Relaxed structures from a DFT study of monolayer WS2 on a polar monolayer of CuGaP2Se6; 2×2 on 1×1 cells, the polar layer strained to fit

They can include metastable forms, forms that only their symmetry keeps from distorting, and reference structures, such as a clean host or a free molecule. Many lattices were held, and may come from another functional.

A free-standing sheet (1 Cu, 1 Ga, 2 P and 6 Se atoms), relaxed in r2SCAN+rVV10:
10
Lattice="5.4963 -3.1733 0 5.4963 3.1733 0 0 0 18" pbc="T T F"
Se 5.541 -1.059 7.298
Se 9.14 -1.019 7.298
Se 7.305 2.078 7.298
P 0 0 7.864
Ga 7.328 0 8.76
P 0 0 10.086
Cu 3.664 0 10.259
Se 7.232 -1.932 10.699
Se 9.05 0.882 10.699
Se 5.704 1.049 10.699

A free-standing sheet (1 Cu, 1 Ga, 2 P and 6 Se atoms), relaxed in rev-vdW-DF2:
10
Lattice="5.4909 -3.1702 0 5.4909 3.1702 0 0 0 18" pbc="T T F"
Se 1.854 -1.066 7.282
Se 5.487 -1.031 7.282
Se 3.64 2.098 7.282
P 0 0 7.852
Ga 7.321 0 8.738
P 0 0 10.095
Cu 3.661 0 10.271
Se 7.231 -1.897 10.719
Se 9.009 0.87 10.719
Se 5.724 1.026 10.719

A free-standing sheet (1 Cu, 1 Ga, 2 P, 8 S, 6 Se and 4 W atoms), loosely relaxed in rev-vdW-DF2:
22
Lattice="5.4909 -3.1702 0 5.4909 3.1702 0 0 0 24" pbc="T T F"
Se 5.475 -1.081 7.033
Se 1.817 -1.031 7.033
Se 3.69 2.112 7.033
P 7.321 0 7.6
Ga 3.661 0 8.478
P 7.321 0 9.844
Cu 0 0 10.122
Se 3.556 -1.887 10.482
Se 5.347 0.853 10.482
Se 2.079 1.034 10.482
S 4.584 -1.583 13.814
S 1.828 -0.008 13.814
S 7.321 0 13.808
S 4.57 1.591 13.814
W 6.41 -1.586 15.392
W 3.661 0 15.391
W 9.151 0.004 15.392
W 6.403 1.582 15.392
S 4.579 -1.583 16.97
S 1.831 -0.004 16.97
S 7.321 0 16.971
S 4.573 1.587 16.97

A free-standing sheet (1 Cu, 1 Ga, 2 P, 8 S, 6 Se and 4 W atoms), loosely relaxed in rev-vdW-DF2:
22
Lattice="5.4909 -3.1702 0 5.4909 3.1702 0 0 0 24" pbc="T T F"
Se 5.48 -1.083 6.962
Se 1.813 -1.035 6.962
Se 3.689 2.118 6.962
P 7.321 0 7.541
Ga 3.661 0 8.389
P 7.321 0 9.79
Cu 0 0 10.022
Se 3.571 -1.882 10.399
Se 5.335 0.863 10.399
Se 2.076 1.019 10.399
S 8.241 -1.582 13.882
S 0 0 13.874
S 5.492 -0.005 13.882
S 8.231 1.587 13.882
W 4.573 -1.587 15.459
W 1.83 0.003 15.459
W 7.321 0 15.462
W 4.578 1.584 15.459
S 2.744 -1.583 17.039
S 0 0 17.036
S 5.49 -0.003 17.039
S 2.748 1.586 17.039

A free-standing sheet (1 Cu, 1 Ga, 2 P, 8 S, 6 Se and 4 W atoms), loosely relaxed in rev-vdW-DF2:
22
Lattice="5.4909 -3.1702 0 5.4909 3.1702 0 0 0 24" pbc="T T F"
Se 5.475 -1.081 7.034
Se 1.817 -1.031 7.034
Se 3.69 2.112 7.034
P 7.321 0 7.601
Ga 3.661 0 8.48
P 7.321 0 9.844
Cu 0 0 10.119
Se 3.556 -1.887 10.482
Se 5.347 0.853 10.482
Se 2.078 1.034 10.482
S 4.583 -1.582 13.814
S 1.83 -0.008 13.814
S 7.321 0 13.807
S 4.57 1.59 13.814
W 8.233 -1.586 15.391
W 0 0 15.393
W 5.492 0.004 15.391
W 8.239 1.583 15.391
S 4.578 -1.583 16.97
S 1.831 -0.003 16.97
S 7.321 0 16.969
S 4.572 1.586 16.97

A free-standing sheet (1 Cu, 1 Ga, 2 P, 8 S, 6 Se and 4 W atoms), loosely relaxed in rev-vdW-DF2:
22
Lattice="5.4909 -3.1702 0 5.4909 3.1702 0 0 0 24" pbc="T T F"
Se 5.48 -1.082 6.963
Se 1.814 -1.034 6.963
Se 3.688 2.117 6.963
P 7.321 0 7.542
Ga 3.661 0 8.392
P 7.321 0 9.791
Cu 0 0 10.027
Se 3.569 -1.883 10.402
Se 5.337 0.863 10.402
Se 2.075 1.02 10.402
S 8.241 -1.582 13.88
S 0 0 13.873
S 5.492 -0.006 13.88
S 8.231 1.587 13.88
W 6.408 -1.587 15.457
W 3.661 0 15.458
W 9.152 0.003 15.457
W 6.403 1.584 15.457
S 2.743 -1.584 17.037
S 0 0 17.035
S 5.491 -0.003 17.037
S 2.748 1.587 17.037

A free-standing sheet (1 Cu, 1 Ga, 2 P, 8 S, 6 Se and 4 W atoms), loosely relaxed in rev-vdW-DF2:
22
Lattice="5.4909 -3.1702 0 5.4909 3.1702 0 0 0 24" pbc="T T F"
Se 5.481 -1.086 7.049
Se 1.81 -1.033 7.049
Se 3.691 2.119 7.049
P 7.321 0 7.625
Ga 3.661 0 8.48
P 7.321 0 9.874
Cu 0 0 10.106
Se 3.565 -1.875 10.484
Se 5.332 0.855 10.484
Se 2.084 1.02 10.484
S 6.399 -1.583 13.799
S 3.661 0 13.797
S 9.153 -0.007 13.799
S 6.411 1.59 13.799
W 4.572 -1.586 15.378
W 1.831 0.004 15.378
W 7.321 0 15.377
W 4.579 1.583 15.378
S 6.404 -1.583 16.956
S 3.661 0 16.957
S 9.151 -0.003 16.956
S 6.409 1.586 16.956

A free-standing sheet (1 Cu, 1 Ga, 2 P, 8 S, 6 Se and 4 W atoms), relaxed in r2SCAN+rVV10:
22
Lattice="5.4963 -3.1733 0 5.4963 3.1733 0 0 0 24" pbc="T T F"
Se 1.865 -1.061 7.033
Se 5.483 -1.028 7.033
Se 3.645 2.089 7.033
P 7.328 0 7.604
Ga 3.664 0 8.472
P 7.328 0 9.831
Cu 0 0 10.101
Se 3.56 -1.911 10.436
Se 5.372 0.865 10.436
Se 2.062 1.046 10.436
S 6.406 -1.583 13.832
S 3.664 0 13.828
S 9.16 -0.007 13.832
S 6.419 1.59 13.832
W 2.751 -1.588 15.396
W 0 0 15.396
W 5.496 0.003 15.396
W 2.745 1.584 15.396
S 6.41 -1.585 16.961
S 3.664 0 16.961
S 9.16 -0.003 16.961
S 6.415 1.588 16.961

A free-standing sheet (1 Cu, 1 Ga, 2 P, 8 S, 6 Se and 4 W atoms), loosely relaxed in rev-vdW-DF2:
22
Lattice="5.4909 -3.1702 0 5.4909 3.1702 0 0 0 24" pbc="T T F"
Se 3.892 -2.144 7.029
Se 1.688 0.871 7.029
Se 5.402 1.273 7.029
Cu 7.321 0 7.486
P 3.661 0 7.65
Ga 0 0 9.012
P 3.661 0 9.895
Se 5.508 -1.07 10.482
Se 9.154 -1.035 10.482
Se 7.301 2.105 10.482
S 6.415 -1.588 13.824
S 3.661 0 13.817
S 9.149 0.01 13.824
S 6.399 1.578 13.824
W 2.742 -1.582 15.401
W 0 0 15.399
W 5.49 -0.005 15.401
W 2.75 1.587 15.401
S 6.409 -1.588 16.979
S 3.661 0 16.98
S 9.152 0.004 16.979
S 6.402 1.584 16.979

A free-standing sheet (1 Cu, 1 Ga, 2 P, 8 S, 6 Se and 4 W atoms), loosely relaxed in rev-vdW-DF2:
22
Lattice="5.4909 -3.1702 0 5.4909 3.1702 0 0 0 24" pbc="T T F"
Se 3.893 -2.142 6.963
Se 1.689 0.87 6.963
Se 5.399 1.273 6.963
Cu 7.321 0 7.41
P 3.661 0 7.59
Ga 0 0 8.942
P 3.661 0 9.84
Se 5.531 -1.056 10.395
Se 9.131 -1.022 10.395
Se 7.302 2.079 10.395
S 4.569 -1.588 13.882
S 1.831 0.007 13.882
S 7.321 0 13.874
S 4.582 1.581 13.882
W 6.403 -1.583 15.459
W 3.661 0 15.462
W 9.151 -0.004 15.459
W 6.409 1.587 15.459
S 4.574 -1.587 17.039
S 1.829 0.003 17.039
S 7.321 0 17.037
S 4.579 1.584 17.039

A free-standing sheet (1 Cu, 1 Ga, 2 P, 8 S, 6 Se and 4 W atoms), loosely relaxed in rev-vdW-DF2:
22
Lattice="5.4909 -3.1702 0 5.4909 3.1702 0 0 0 24" pbc="T T F"
Se 3.889 -2.14 7.017
Se 1.693 0.872 7.017
Se 5.4 1.268 7.017
Cu 7.321 0 7.476
P 3.661 0 7.65
Ga 0 0 8.986
P 3.661 0 9.903
Se 5.511 -1.084 10.469
Se 9.165 -1.025 10.469
Se 7.287 2.11 10.469
S 2.754 -1.59 13.832
S 0 0 13.822
S 5.491 0.01 13.832
S 2.737 1.58 13.832
W 4.581 -1.584 15.408
W 1.829 -0.005 15.408
W 7.321 0 15.41
W 4.572 1.589 15.408
S 2.749 -1.587 16.987
S 0 0 16.988
S 5.49 0.004 16.987
S 2.742 1.583 16.987

A free-standing sheet (1 Cu, 1 Ga, 2 P, 8 S, 6 Se and 4 W atoms), loosely relaxed in rev-vdW-DF2:
22
Lattice="5.4909 -3.1702 0 5.4909 3.1702 0 0 0 24" pbc="T T F"
Se 3.893 -2.142 6.964
Se 1.689 0.87 6.964
Se 5.4 1.273 6.964
Cu 7.321 0 7.411
P 3.661 0 7.59
Ga 0 0 8.944
P 3.661 0 9.839
Se 5.53 -1.056 10.397
Se 9.131 -1.024 10.397
Se 7.303 2.08 10.397
S 4.569 -1.588 13.882
S 1.831 0.007 13.882
S 7.321 0 13.874
S 4.582 1.581 13.882
W 2.742 -1.583 15.459
W 0 0 15.46
W 5.491 -0.004 15.459
W 2.749 1.587 15.459
S 4.573 -1.586 17.038
S 1.83 0.003 17.038
S 7.321 0 17.037
S 4.578 1.583 17.038

A free-standing sheet (1 Cu, 1 Ga, 2 P, 8 S, 6 Se and 4 W atoms), loosely relaxed in rev-vdW-DF2:
22
Lattice="5.4909 -3.1702 0 5.4909 3.1702 0 0 0 24" pbc="T T F"
Se 3.889 -2.14 7.015
Se 1.693 0.872 7.015
Se 5.399 1.268 7.015
Cu 7.321 0 7.472
P 3.661 0 7.648
Ga 0 0 8.984
P 3.661 0 9.902
Se 5.514 -1.083 10.464
Se 9.163 -1.023 10.464
Se 7.287 2.106 10.464
S 8.228 -1.589 13.834
S 0 0 13.826
S 5.492 0.009 13.834
S 8.244 1.579 13.834
W 6.401 -1.584 15.411
W 3.661 0 15.411
W 9.153 -0.005 15.411
W 6.409 1.589 15.411
S 2.749 -1.587 16.99
S 0 0 16.991
S 5.491 0.004 16.99
S 2.742 1.583 16.99

A free-standing sheet (1 Cu, 1 Ga, 2 P, 8 S, 6 Se and 4 W atoms), relaxed in r2SCAN+rVV10:
22
Lattice="5.4963 -3.1733 0 5.4963 3.1733 0 0 0 24" pbc="T T F"
Se 3.871 -2.124 7.016
Se 1.722 0.883 7.016
Se 5.401 1.241 7.016
Cu 7.328 0 7.461
P 3.664 0 7.627
Ga 0 0 8.953
P 3.664 0 9.85
Se 5.466 -1.101 10.427
Se 1.81 -1.01 10.427
Se 3.717 2.11 10.427
S 6.419 -1.59 13.858
S 3.664 0 13.852
S 9.16 0.008 13.858
S 6.406 1.582 13.858
W 4.583 -1.585 15.421
W 1.832 -0.004 15.421
W 7.328 0 15.424
W 4.577 1.588 15.421
S 6.415 -1.589 16.987
S 3.664 0 16.985
S 9.161 0.003 16.987
S 6.409 1.586 16.987

A free-standing sheet (1 Cu, 1 Ga, 2 P, 8 S, 6 Se and 4 W atoms), relaxed in rev-vdW-DF2:
22
Lattice="5.4909 -3.1702 0 5.4909 3.1702 0 0 0 24" pbc="T T F"
Se 5.48 -1.085 7.047
Se 1.811 -1.034 7.047
Se 3.69 2.118 7.047
P 7.321 0 7.623
Ga 3.661 0 8.477
P 7.321 0 9.872
Cu 0 0 10.128
Se 3.563 -1.875 10.485
Se 5.333 0.853 10.485
Se 2.086 1.022 10.485
S 6.4 -1.58 13.798
S 3.661 0 13.795
S 9.151 -0.008 13.798
S 6.413 1.588 13.798
W 2.749 -1.587 15.377
W 0 0 15.377
W 5.49 0.004 15.377
W 2.742 1.583 15.377
S 6.403 -1.584 16.955
S 3.661 0 16.956
S 9.152 -0.003 16.955
S 6.409 1.587 16.955

A free-standing sheet (1 Cu, 1 Ga, 2 P, 8 S, 6 Se and 4 W atoms), relaxed in rev-vdW-DF2:
22
Lattice="5.4909 -3.1702 0 5.4909 3.1702 0 0 0 24" pbc="T T F"
Se 3.892 -2.144 7.019
Se 1.688 0.872 7.019
Se 5.402 1.273 7.019
Cu 7.321 0 7.476
P 3.661 0 7.639
Ga 0 0 9
P 3.661 0 9.885
Se 5.507 -1.071 10.471
Se 9.156 -1.036 10.471
Se 7.301 2.107 10.471
S 6.413 -1.588 13.832
S 3.661 0 13.826
S 9.151 0.008 13.832
S 6.399 1.58 13.832
W 4.579 -1.583 15.409
W 1.831 -0.004 15.409
W 7.321 0 15.412
W 4.572 1.587 15.409
S 6.409 -1.588 16.989
S 3.661 0 16.988
S 9.152 0.003 16.989
S 6.403 1.584 16.989

A free-standing sheet (1 Cu, 1 Ga, 2 P and 6 Se atoms), relaxed in optB86b-vdW:
10
Lattice="5.4878 -3.1684 0 5.4878 3.1684 0 0 0 18" pbc="T T F"
Se 1.855 -1.066 7.286
Se 5.484 -1.029 7.286
Se 3.637 2.095 7.286
P 0 0 7.852
Ga 7.317 0 8.745
P 0 0 10.093
Cu 3.659 0 10.229
Se 7.231 -1.898 10.714
Se 9.004 0.874 10.714
Se 5.716 1.024 10.714

A free-standing sheet (1 Cu, 1 Ga, 2 P, 8 S, 6 Se and 4 W atoms), relaxed in optB86b-vdW:
22
Lattice="5.4878 -3.1684 0 5.4878 3.1684 0 0 0 24" pbc="T T F"
Se 5.475 -1.084 7.045
Se 1.811 -1.031 7.045
Se 3.689 2.115 7.045
P 7.317 0 7.618
Ga 3.659 0 8.478
P 7.317 0 9.866
Cu 0 0 10.091
Se 3.564 -1.875 10.477
Se 5.33 0.856 10.477
Se 2.082 1.019 10.477
S 6.395 -1.579 13.796
S 3.659 0 13.793
S 9.146 -0.008 13.796
S 6.41 1.588 13.796
W 2.748 -1.586 15.376
W 0 0 15.376
W 5.487 0.004 15.376
W 2.741 1.582 15.376
S 6.399 -1.583 16.955
S 3.659 0 16.955
S 9.146 -0.004 16.955
S 6.405 1.586 16.955

A free-standing sheet (1 Cu, 1 Ga, 2 P, 8 S, 6 Se and 4 W atoms), relaxed in optB86b-vdW:
22
Lattice="5.4878 -3.1684 0 5.4878 3.1684 0 0 0 24" pbc="T T F"
Se 3.885 -2.145 7.018
Se 1.687 0.876 7.018
Se 5.403 1.269 7.018
Cu 7.317 0 7.514
P 3.659 0 7.636
Ga 0 0 8.987
P 3.659 0 9.88
Se 5.506 -1.072 10.461
Se 9.151 -1.033 10.461
Se 7.294 2.105 10.461
S 6.41 -1.588 13.831
S 3.659 0 13.825
S 9.146 0.008 13.831
S 6.396 1.58 13.831
W 4.576 -1.582 15.409
W 1.83 -0.004 15.409
W 7.317 0 15.411
W 4.569 1.586 15.409
S 6.405 -1.587 16.989
S 3.659 0 16.988
S 9.147 0.003 16.989
S 6.399 1.583 16.989
